Relaxed structures from a DFT study of SiH2Br adsorbed on Si-terminated tetragonal MoSi2(112)

They can include metastable forms and reference structures, such as a clean host or a free molecule. Learned potentials proposed many of the starting structures, and made any amorphous part.

A slab (BrH2Mo24Si61), relaxed in rev-vdW-DF2 with the first 48 atoms held:
88
Lattice="12.8556 0 0 -3.222 9.6417 0 0 0 25" pbc="T T F"
Si 3.178 3.18 6
Si 9.606 3.18 6
Si -0.039 6.394 6
Si 6.389 6.394 6
Si 3.172 9.608 6
Si 9.6 9.608 6
Si 5.609 2.397 6.673
Si 12.036 2.397 6.673
Si 2.392 5.611 6.673
Si 8.82 5.611 6.673
Si -0.825 8.825 6.673
Si 5.603 8.825 6.673
Mo 1.581 1.583 7.321
Mo 8.009 1.583 7.321
Mo 4.793 4.797 7.321
Mo 11.22 4.797 7.321
Mo 1.576 8.011 7.321
Mo 8.004 8.011 7.321
Si 3.982 0.769 7.968
Si 10.41 0.769 7.968
Si 0.765 3.983 7.968
Si 7.193 3.983 7.968
Si 3.977 7.197 7.968
Si 10.404 7.197 7.968
Si 3.196 3.199 8.641
Si 9.624 3.199 8.641
Si -0.02 6.413 8.641
Si 6.407 6.413 8.641
Si 3.191 9.627 8.641
Si 9.619 9.627 8.641
Mo 5.597 2.385 9.289
Mo 12.024 2.385 9.289
Mo 2.38 5.599 9.289
Mo 8.808 5.599 9.289
Mo -0.836 8.813 9.289
Mo 5.591 8.813 9.289
Si 1.57 1.571 9.937
Si 7.997 1.571 9.937
Si 4.781 4.785 9.937
Si 11.209 4.785 9.937
Si 1.564 7.999 9.937
Si 7.992 7.999 9.937
Si 4 0.787 10.609
Si 10.428 0.787 10.609
Si 0.784 4.001 10.609
Si 7.212 4.001 10.609
Si 3.995 7.215 10.609
Si 10.423 7.215 10.609
Mo 3.19 3.189 11.263
Mo 9.626 3.186 11.255
Mo -0.026 6.404 11.261
Mo 6.397 6.41 11.261
Mo 3.186 9.62 11.267
Mo 9.61 9.617 11.263
Si 12.032 2.406 11.847
Si 2.392 5.618 11.845
Si 8.826 5.615 11.844
Si -0.828 8.83 11.848
Si 5.599 8.834 11.847
Si 5.613 2.4 11.86
Si 1.591 1.569 12.728
Si 8.011 1.585 12.748
Si 4.811 4.777 12.74
Si 11.229 4.784 12.735
Si 1.586 7.996 12.728
Si 8.011 7.994 12.72
Mo 7.236 4.013 13.138
Mo 4.015 0.801 13.163
Mo 10.447 0.803 13.17
Mo 0.812 4.02 13.169
Mo -2.412 7.234 13.173
Mo 4.018 7.239 13.174
Si 3.237 3.134 13.86
Si 9.642 3.152 13.858
Si 6.425 6.338 13.871
Si 0.001 6.358 13.86
Si 3.189 9.594 13.859
Si 9.637 9.569 13.862
Si -0.597 2.292 14.315
Si 2.623 5.502 14.311
Si 8.971 5.53 14.309
Si -0.596 8.725 14.316
Si 5.826 8.71 14.313
Si 5.821 2.295 14.442
Si 5.798 2.503 16.781
Br 5.097 4.599 17.26
H 7.173 2.372 17.353
H 4.866 1.569 17.483

A slab (BrH2Mo24Si61), relaxed in rev-vdW-DF2 with the first 48 atoms held:
88
Lattice="12.8556 0 0 -3.222 9.6417 0 0 0 25" pbc="T T F"
Si 3.178 3.18 6
Si 9.606 3.18 6
Si -0.039 6.394 6
Si 6.389 6.394 6
Si 3.172 9.608 6
Si 9.6 9.608 6
Si 5.609 2.397 6.673
Si 12.036 2.397 6.673
Si 2.392 5.611 6.673
Si 8.82 5.611 6.673
Si -0.825 8.825 6.673
Si 5.603 8.825 6.673
Mo 1.581 1.583 7.321
Mo 8.009 1.583 7.321
Mo 4.793 4.797 7.321
Mo 11.22 4.797 7.321
Mo 1.576 8.011 7.321
Mo 8.004 8.011 7.321
Si 3.982 0.769 7.968
Si 10.41 0.769 7.968
Si 0.765 3.983 7.968
Si 7.193 3.983 7.968
Si 3.977 7.197 7.968
Si 10.404 7.197 7.968
Si 3.196 3.199 8.641
Si 9.624 3.199 8.641
Si -0.02 6.413 8.641
Si 6.407 6.413 8.641
Si 3.191 9.627 8.641
Si 9.619 9.627 8.641
Mo 5.597 2.385 9.289
Mo 12.024 2.385 9.289
Mo 2.38 5.599 9.289
Mo 8.808 5.599 9.289
Mo -0.836 8.813 9.289
Mo 5.591 8.813 9.289
Si 1.57 1.571 9.937
Si 7.997 1.571 9.937
Si 4.781 4.785 9.937
Si 11.209 4.785 9.937
Si 1.564 7.999 9.937
Si 7.992 7.999 9.937
Si 4 0.787 10.609
Si 10.428 0.787 10.609
Si 0.784 4.001 10.609
Si 7.212 4.001 10.609
Si 3.995 7.215 10.609
Si 10.423 7.215 10.609
Mo 3.19 3.19 11.267
Mo 9.626 3.187 11.256
Mo -0.026 6.404 11.261
Mo 6.396 6.41 11.259
Mo 3.184 9.619 11.263
Mo 9.61 9.617 11.263
Si 12.033 2.403 11.848
Si 2.393 5.617 11.847
Si 8.824 5.617 11.844
Si -0.829 8.831 11.848
Si 5.599 8.833 11.846
Si 5.613 2.399 11.86
Si 1.59 1.57 12.733
Si 4.811 4.779 12.738
Si 11.229 4.783 12.729
Si 1.586 7.997 12.726
Si 8.011 7.995 12.726
Si 8.008 1.585 12.751
Mo 7.234 4.015 13.137
Mo 4.017 0.801 13.164
Mo 10.447 0.804 13.167
Mo 0.809 4.02 13.169
Mo -2.411 7.233 13.174
Mo 4.017 7.238 13.176
Si 3.235 3.138 13.865
Si 9.633 3.145 13.867
Si 6.429 6.347 13.863
Si 0 6.36 13.858
Si 3.19 9.596 13.853
Si 9.638 9.576 13.862
Si -0.619 2.306 14.319
Si 2.598 5.517 14.316
Si 8.988 5.515 14.306
Si -0.599 8.729 14.317
Si 5.813 8.725 14.314
Si 5.818 2.3 14.441
Si 5.913 2.387 16.783
Br 8.104 2.347 17.338
H 5.347 3.66 17.326
H 5.28 1.218 17.466

A slab (BrH2Mo24Si61), relaxed in rev-vdW-DF2 with the first 48 atoms held:
88
Lattice="12.8556 0 0 -3.222 9.6417 0 0 0 25" pbc="T T F"
Si 3.178 3.18 6
Si 9.606 3.18 6
Si -0.039 6.394 6
Si 6.389 6.394 6
Si 3.172 9.608 6
Si 9.6 9.608 6
Si 5.609 2.397 6.673
Si 12.036 2.397 6.673
Si 2.392 5.611 6.673
Si 8.82 5.611 6.673
Si -0.825 8.825 6.673
Si 5.603 8.825 6.673
Mo 1.581 1.583 7.321
Mo 8.009 1.583 7.321
Mo 4.793 4.797 7.321
Mo 11.22 4.797 7.321
Mo 1.576 8.011 7.321
Mo 8.004 8.011 7.321
Si 3.982 0.769 7.968
Si 10.41 0.769 7.968
Si 0.765 3.983 7.968
Si 7.193 3.983 7.968
Si 3.977 7.197 7.968
Si 10.404 7.197 7.968
Si 3.196 3.199 8.641
Si 9.624 3.199 8.641
Si -0.02 6.413 8.641
Si 6.407 6.413 8.641
Si 3.191 9.627 8.641
Si 9.619 9.627 8.641
Mo 5.597 2.385 9.289
Mo 12.024 2.385 9.289
Mo 2.38 5.599 9.289
Mo 8.808 5.599 9.289
Mo -0.836 8.813 9.289
Mo 5.591 8.813 9.289
Si 1.57 1.571 9.937
Si 7.997 1.571 9.937
Si 4.781 4.785 9.937
Si 11.209 4.785 9.937
Si 1.564 7.999 9.937
Si 7.992 7.999 9.937
Si 4 0.787 10.609
Si 10.428 0.787 10.609
Si 0.784 4.001 10.609
Si 7.212 4.001 10.609
Si 3.995 7.215 10.609
Si 10.423 7.215 10.609
Mo 3.199 3.187 11.256
Mo 9.618 3.19 11.266
Mo -0.032 6.41 11.26
Mo 6.401 6.404 11.261
Mo 3.182 9.617 11.263
Mo 9.612 9.619 11.263
Si 5.606 2.403 11.848
Si 2.396 5.617 11.844
Si 8.821 5.617 11.847
Si -0.828 8.833 11.846
Si 5.599 8.832 11.848
Si 12.041 2.399 11.86
Si 8.017 1.57 12.733
Si 4.801 4.783 12.729
Si 11.239 4.779 12.738
Si 1.583 7.995 12.726
Si 8.014 7.997 12.726
Si 1.58 1.585 12.751
Mo 0.807 4.015 13.137
Mo 4.019 0.804 13.167
Mo 10.444 0.801 13.164
Mo 7.236 4.02 13.168
Mo -2.41 7.238 13.176
Mo 4.017 7.233 13.174
Si 3.206 3.145 13.867
Si 9.663 3.138 13.865
Si 0.002 6.346 13.864
Si 6.428 6.36 13.858
Si 3.21 9.576 13.862
Si 9.618 9.596 13.853
Si 5.809 2.306 14.319
Si 2.56 5.515 14.306
Si 9.028 5.516 14.316
Si -0.614 8.725 14.314
Si 5.829 8.728 14.317
Si -0.608 2.298 14.441
Si -0.515 2.386 16.783
Br 1.676 2.35 17.34
H -1.084 3.657 17.326
H 11.71 1.216 17.465

A slab (BrH2Mo24Si61), relaxed in rev-vdW-DF2 with the first 48 atoms held:
88
Lattice="12.8556 0 0 -3.222 9.6417 0 0 0 25" pbc="T T F"
Si 3.178 3.18 6
Si 9.606 3.18 6
Si -0.039 6.394 6
Si 6.389 6.394 6
Si 3.172 9.608 6
Si 9.6 9.608 6
Si 5.609 2.397 6.673
Si 12.036 2.397 6.673
Si 2.392 5.611 6.673
Si 8.82 5.611 6.673
Si -0.825 8.825 6.673
Si 5.603 8.825 6.673
Mo 1.581 1.583 7.321
Mo 8.009 1.583 7.321
Mo 4.793 4.797 7.321
Mo 11.22 4.797 7.321
Mo 1.576 8.011 7.321
Mo 8.004 8.011 7.321
Si 3.982 0.769 7.968
Si 10.41 0.769 7.968
Si 0.765 3.983 7.968
Si 7.193 3.983 7.968
Si 3.977 7.197 7.968
Si 10.404 7.197 7.968
Si 3.196 3.199 8.641
Si 9.624 3.199 8.641
Si -0.02 6.413 8.641
Si 6.407 6.413 8.641
Si 3.191 9.627 8.641
Si 9.619 9.627 8.641
Mo 5.597 2.385 9.289
Mo 12.024 2.385 9.289
Mo 2.38 5.599 9.289
Mo 8.808 5.599 9.289
Mo -0.836 8.813 9.289
Mo 5.591 8.813 9.289
Si 1.57 1.571 9.937
Si 7.997 1.571 9.937
Si 4.781 4.785 9.937
Si 11.209 4.785 9.937
Si 1.564 7.999 9.937
Si 7.992 7.999 9.937
Si 4 0.787 10.609
Si 10.428 0.787 10.609
Si 0.784 4.001 10.609
Si 7.212 4.001 10.609
Si 3.995 7.215 10.609
Si 10.423 7.215 10.609
Mo 3.19 3.191 11.266
Mo 9.625 3.187 11.256
Mo -0.026 6.404 11.262
Mo 6.397 6.409 11.259
Mo 3.185 9.618 11.26
Mo 9.61 9.617 11.264
Si 12.032 2.405 11.847
Si 2.393 5.617 11.847
Si 8.825 5.617 11.844
Si -0.829 8.832 11.847
Si 5.599 8.834 11.846
Si 5.615 2.398 11.861
Si 1.592 1.57 12.73
Si 4.812 4.779 12.733
Si 11.229 4.783 12.732
Si 1.589 7.996 12.722
Si 8.01 7.995 12.726
Si 8.005 1.582 12.751
Mo 7.234 4.014 13.146
Mo 4.019 0.802 13.159
Mo 10.445 0.804 13.169
Mo 0.81 4.02 13.168
Mo -2.41 7.234 13.174
Mo 4.018 7.237 13.174
Si 3.238 3.133 13.866
Si 9.64 3.147 13.858
Si 6.429 6.347 13.862
Si 0.002 6.355 13.862
Si 3.185 9.585 13.855
Si 9.638 9.57 13.863
Si -0.598 2.292 14.315
Si 2.615 5.504 14.315
Si 8.988 5.52 14.307
Si -0.579 8.719 14.312
Si 5.812 8.722 14.315
Si 5.831 2.282 14.446
Si 5.953 2.189 16.79
H 7.354 2.438 17.245
Br 5.41 0.11 17.484
H 5.032 3.149 17.471

A slab (BrH2Mo24Si61), relaxed in rev-vdW-DF2 with the first 48 atoms held:
88
Lattice="12.8556 0 0 -3.222 9.6417 0 0 0 25" pbc="T T F"
Si 3.178 3.18 6
Si 9.606 3.18 6
Si -0.039 6.394 6
Si 6.389 6.394 6
Si 3.172 9.608 6
Si 9.6 9.608 6
Si 5.609 2.397 6.673
Si 12.036 2.397 6.673
Si 2.392 5.611 6.673
Si 8.82 5.611 6.673
Si -0.825 8.825 6.673
Si 5.603 8.825 6.673
Mo 1.581 1.583 7.321
Mo 8.009 1.583 7.321
Mo 4.793 4.797 7.321
Mo 11.22 4.797 7.321
Mo 1.576 8.011 7.321
Mo 8.004 8.011 7.321
Si 3.982 0.769 7.968
Si 10.41 0.769 7.968
Si 0.765 3.983 7.968
Si 7.193 3.983 7.968
Si 3.977 7.197 7.968
Si 10.404 7.197 7.968
Si 3.196 3.199 8.641
Si 9.624 3.199 8.641
Si -0.02 6.413 8.641
Si 6.407 6.413 8.641
Si 3.191 9.627 8.641
Si 9.619 9.627 8.641
Mo 5.597 2.385 9.289
Mo 12.024 2.385 9.289
Mo 2.38 5.599 9.289
Mo 8.808 5.599 9.289
Mo -0.836 8.813 9.289
Mo 5.591 8.813 9.289
Si 1.57 1.571 9.937
Si 7.997 1.571 9.937
Si 4.781 4.785 9.937
Si 11.209 4.785 9.937
Si 1.564 7.999 9.937
Si 7.992 7.999 9.937
Si 4 0.787 10.609
Si 10.428 0.787 10.609
Si 0.784 4.001 10.609
Si 7.212 4.001 10.609
Si 3.995 7.215 10.609
Si 10.423 7.215 10.609
Mo 3.19 3.191 11.265
Mo 9.625 3.187 11.256
Mo -0.026 6.404 11.262
Mo 6.397 6.408 11.26
Mo 3.185 9.618 11.26
Mo 9.609 9.617 11.264
Si 12.032 2.405 11.847
Si 2.393 5.617 11.847
Si 8.824 5.616 11.844
Si -0.829 8.832 11.847
Si 5.599 8.833 11.846
Si 5.614 2.398 11.862
Si 1.591 1.57 12.73
Si 8.006 1.583 12.749
Si 4.812 4.779 12.733
Si 11.229 4.783 12.733
Si 1.589 7.997 12.723
Si 8.01 7.995 12.726
Mo 7.234 4.014 13.146
Mo 4.019 0.802 13.158
Mo 10.445 0.804 13.169
Mo 0.81 4.02 13.168
Mo -2.41 7.234 13.174
Mo 4.018 7.237 13.174
Si 3.237 3.132 13.864
Si 9.64 3.148 13.858
Si 6.429 6.347 13.862
Si 0.002 6.356 13.861
Si 3.185 9.586 13.856
Si 9.638 9.57 13.863
Si -0.599 2.293 14.315
Si 2.614 5.505 14.315
Si 8.987 5.52 14.307
Si -0.58 8.72 14.312
Si 5.811 8.723 14.315
Si 5.83 2.282 14.447
Si 5.896 2.194 16.794
H 7.272 2.488 17.296
H 4.922 3.122 17.445
Br 5.399 0.098 17.471

A slab (BrH2Mo24Si61), relaxed in rev-vdW-DF2 with the first 48 atoms held:
88
Lattice="12.8556 0 0 -3.222 9.6417 0 0 0 25" pbc="T T F"
Si 3.178 3.18 6
Si 9.606 3.18 6
Si -0.039 6.394 6
Si 6.389 6.394 6
Si 3.172 9.608 6
Si 9.6 9.608 6
Si 5.609 2.397 6.673
Si 12.036 2.397 6.673
Si 2.392 5.611 6.673
Si 8.82 5.611 6.673
Si -0.825 8.825 6.673
Si 5.603 8.825 6.673
Mo 1.581 1.583 7.321
Mo 8.009 1.583 7.321
Mo 4.793 4.797 7.321
Mo 11.22 4.797 7.321
Mo 1.576 8.011 7.321
Mo 8.004 8.011 7.321
Si 3.982 0.769 7.968
Si 10.41 0.769 7.968
Si 0.765 3.983 7.968
Si 7.193 3.983 7.968
Si 3.977 7.197 7.968
Si 10.404 7.197 7.968
Si 3.196 3.199 8.641
Si 9.624 3.199 8.641
Si -0.02 6.413 8.641
Si 6.407 6.413 8.641
Si 3.191 9.627 8.641
Si 9.619 9.627 8.641
Mo 5.597 2.385 9.289
Mo 12.024 2.385 9.289
Mo 2.38 5.599 9.289
Mo 8.808 5.599 9.289
Mo -0.836 8.813 9.289
Mo 5.591 8.813 9.289
Si 1.57 1.571 9.937
Si 7.997 1.571 9.937
Si 4.781 4.785 9.937
Si 11.209 4.785 9.937
Si 1.564 7.999 9.937
Si 7.992 7.999 9.937
Si 4 0.787 10.609
Si 10.428 0.787 10.609
Si 0.784 4.001 10.609
Si 7.212 4.001 10.609
Si 3.995 7.215 10.609
Si 10.423 7.215 10.609
Mo 3.175 9.624 11.247
Mo 3.189 3.193 11.272
Mo 9.616 3.19 11.284
Mo -0.035 6.397 11.261
Mo 6.41 6.391 11.315
Mo 9.611 9.611 11.267
Si -0.827 8.838 11.846
Si 5.594 2.409 11.852
Si 12.037 2.39 11.862
Si 2.393 5.612 11.856
Si 8.794 5.641 11.861
Si 5.622 8.819 11.853
Si -1.567 4.768 12.64
Si 1.6 1.573 12.729
Si 7.983 1.576 12.674
Si 4.803 4.803 12.729
Si 1.566 7.988 12.704
Si 8.036 8.008 12.759
Mo 3.993 7.259 13.15
Mo 4.024 0.808 13.171
Mo 10.45 0.8 13.166
Mo 0.817 4.025 13.178
Mo 7.237 3.983 13.226
Mo -2.379 7.247 13.172
Si 3.146 9.596 13.812
Si 9.608 3.035 13.906
Si 3.255 3.171 13.872
Si 0.015 6.359 13.864
Si 6.34 6.596 13.889
Si 9.655 9.569 13.865
Si -0.543 2.258 14.345
Si 9.369 5.332 14.254
Si -0.558 8.713 14.319
Si 2.578 5.558 14.354
Si 5.493 9.066 14.351
Si 5.811 2.284 14.467
Si 6.768 4.952 15.497
H 5.478 4.892 16.259
H 7.849 5.352 16.473
Br 5.873 1.921 16.749
